Relaxed structures: CoGaGe

Biaxial strain was applied to CoGaGe in the (001) plane. Positive strain is tensile. Indices refer to the conventional cell of the ordered crystal (P4/nmm). The atoms and the rest of the lattice relaxed, so that the only stress is the imposed one.

CoGaGe (P4/nmm), spin-polarized, relaxed in PBEsol (VASP):
{"group": "P4/nmm", "origin": 2, "cell": {"a": 3.92, "c": 5.455}, "sites": [["Co", "2a", 0.25, 0.75, 0], ["Ga", "2c", 0.25, 0.25, 0.7188], ["Ge", "2c", 0.25, 0.25, 0.2647]]}

CoGaGe (P4/nmm), spin-polarized, relaxed in LDA (GPAW) (doubtful):
{"group": "P4/nmm", "origin": 2, "cell": {"a": 3.885, "c": 5.417}, "sites": [["Co", "2a", 0.25, 0.75, 0], ["Ga", "2c", 0.25, 0.25, 0.7177], ["Ge", "2c", 0.25, 0.25, 0.2645]]}

CoGaGe (P4/nmm), -2.4% biaxial strain in the (001) plane, spin-polarized, relaxed in PBEsol (VASP):
{"group": "P4/nmm", "origin": 2, "cell": {"a": 3.826, "c": 5.529}, "sites": [["Co", "2a", 0.25, 0.75, 0], ["Ga", "2c", 0.25, 0.25, 0.7154], ["Ge", "2c", 0.25, 0.25, 0.2682]]}

CoGaGe (P4/nmm), -2.4% biaxial strain in the (001) plane, spin-polarized, relaxed in LDA (GPAW) (doubtful):
{"group": "P4/nmm", "origin": 2, "cell": {"a": 3.791, "c": 5.494}, "sites": [["Co", "2a", 0.25, 0.75, 0], ["Ga", "2c", 0.25, 0.25, 0.7142], ["Ge", "2c", 0.25, 0.25, 0.2675]]}

CoGaGe (P4/nmm), -1.2% biaxial strain in the (001) plane, spin-polarized, relaxed in PBEsol (VASP):
{"group": "P4/nmm", "origin": 2, "cell": {"a": 3.873, "c": 5.492}, "sites": [["Co", "2a", 0.25, 0.75, 0], ["Ga", "2c", 0.25, 0.25, 0.7172], ["Ge", "2c", 0.25, 0.25, 0.2664]]}

CoGaGe (P4/nmm), -1.2% biaxial strain in the (001) plane, spin-polarized, relaxed in LDA (GPAW) (doubtful):
{"group": "P4/nmm", "origin": 2, "cell": {"a": 3.838, "c": 5.455}, "sites": [["Co", "2a", 0.25, 0.75, 0], ["Ga", "2c", 0.25, 0.25, 0.716], ["Ge", "2c", 0.25, 0.25, 0.2661]]}

CoGaGe (P4/nmm), +1.2% biaxial strain in the (001) plane, spin-polarized, relaxed in PBEsol (VASP):
{"group": "P4/nmm", "origin": 2, "cell": {"a": 3.967, "c": 5.42}, "sites": [["Co", "2a", 0.25, 0.75, 0], ["Ga", "2c", 0.25, 0.25, 0.7204], ["Ge", "2c", 0.25, 0.25, 0.2631]]}

CoGaGe (P4/nmm), +1.2% biaxial strain in the (001) plane, spin-polarized, relaxed in LDA (GPAW) (doubtful):
{"group": "P4/nmm", "origin": 2, "cell": {"a": 3.931, "c": 5.38}, "sites": [["Co", "2a", 0.25, 0.75, 0], ["Ga", "2c", 0.25, 0.25, 0.7194], ["Ge", "2c", 0.25, 0.25, 0.2629]]}

CoGaGe (P4/nmm), +2.4% biaxial strain in the (001) plane, spin-polarized, relaxed in PBEsol (VASP):
{"group": "P4/nmm", "origin": 2, "cell": {"a": 4.014, "c": 5.387}, "sites": [["Co", "2a", 0.25, 0.75, 0], ["Ga", "2c", 0.25, 0.25, 0.722], ["Ge", "2c", 0.25, 0.25, 0.2615]]}

CoGaGe (P4/nmm), +2.4% biaxial strain in the (001) plane, spin-polarized, relaxed in LDA (GPAW):
{"group": "P4/nmm", "origin": 2, "cell": {"a": 3.978, "c": 5.344}, "sites": [["Co", "2a", 0.25, 0.75, 0], ["Ga", "2c", 0.25, 0.25, 0.7212], ["Ge", "2c", 0.25, 0.25, 0.261]]}

CoGaGe (P4/nmm), +2.4% biaxial strain in the (001) plane, other dimensions held, spin-polarized, relaxed in PBEsol (VASP):
{"group": "P4/nmm", "origin": 2, "cell": {"a": 4.014, "c": 5.455}, "sites": [["Co", "2a", 0.25, 0.75, 0], ["Ga", "2c", 0.25, 0.25, 0.7216], ["Ge", "2c", 0.25, 0.25, 0.2611]]}

CoGaGe (P4/nmm), +2.4% biaxial strain in the (001) plane, other dimensions held, spin-polarized, relaxed in LDA (GPAW):
{"group": "P4/nmm", "origin": 2, "cell": {"a": 3.978, "c": 5.418}, "sites": [["Co", "2a", 0.25, 0.75, 0], ["Ga", "2c", 0.25, 0.25, 0.7208], ["Ge", "2c", 0.25, 0.25, 0.2608]]}
